Relaxed structures: BeZn3Se4

In BeZn3Se4, a fraction x of the Zn atoms was replaced by Cd. Every composition used one cell of 8 atoms with 3 of these sites, and the atoms and the lattice relaxed.

BeZn2CdSe4 (P-42m), relaxed in r2SCAN+D4:
{"group": "P-42m", "cell": {"a": 5.667, "c": 5.574}, "sites": [["Be", "1a", 0, 0, 0], ["Cd", "1d", 0.5, 0.5, 0], ["Se", "4n", 0.2254, 0.2254, 0.753], ["Zn", "2f", 0, 0.5, 0.5]]}

BeZnCd2Se4 (P-42m), relaxed in PBEsol:
{"group": "P-42m", "cell": {"a": 5.67, "c": 5.838}, "sites": [["Be", "1a", 0, 0, 0], ["Cd", "2f", 0, 0.5, 0.5], ["Se", "4n", 0.2355, 0.2355, 0.2138], ["Zn", "1d", 0.5, 0.5, 0]]}

BeZnCd2Se4 (P-42m), relaxed in r2SCAN+D4:
{"group": "P-42m", "cell": {"a": 5.684, "c": 5.874}, "sites": [["Be", "1a", 0, 0, 0], ["Cd", "2f", 0, 0.5, 0.5], ["Se", "4n", 0.2357, 0.2357, 0.2136], ["Zn", "1d", 0.5, 0.5, 0]]}

BeCd3Se4 (P-43m), relaxed in r2SCAN+D4:
{"group": "P-43m", "cell": {"a": 5.86}, "sites": [["Be", "1a", 0, 0, 0], ["Cd", "3c", 0, 0.5, 0.5], ["Se", "4e", 0.2237, 0.2237, 0.2237]]}
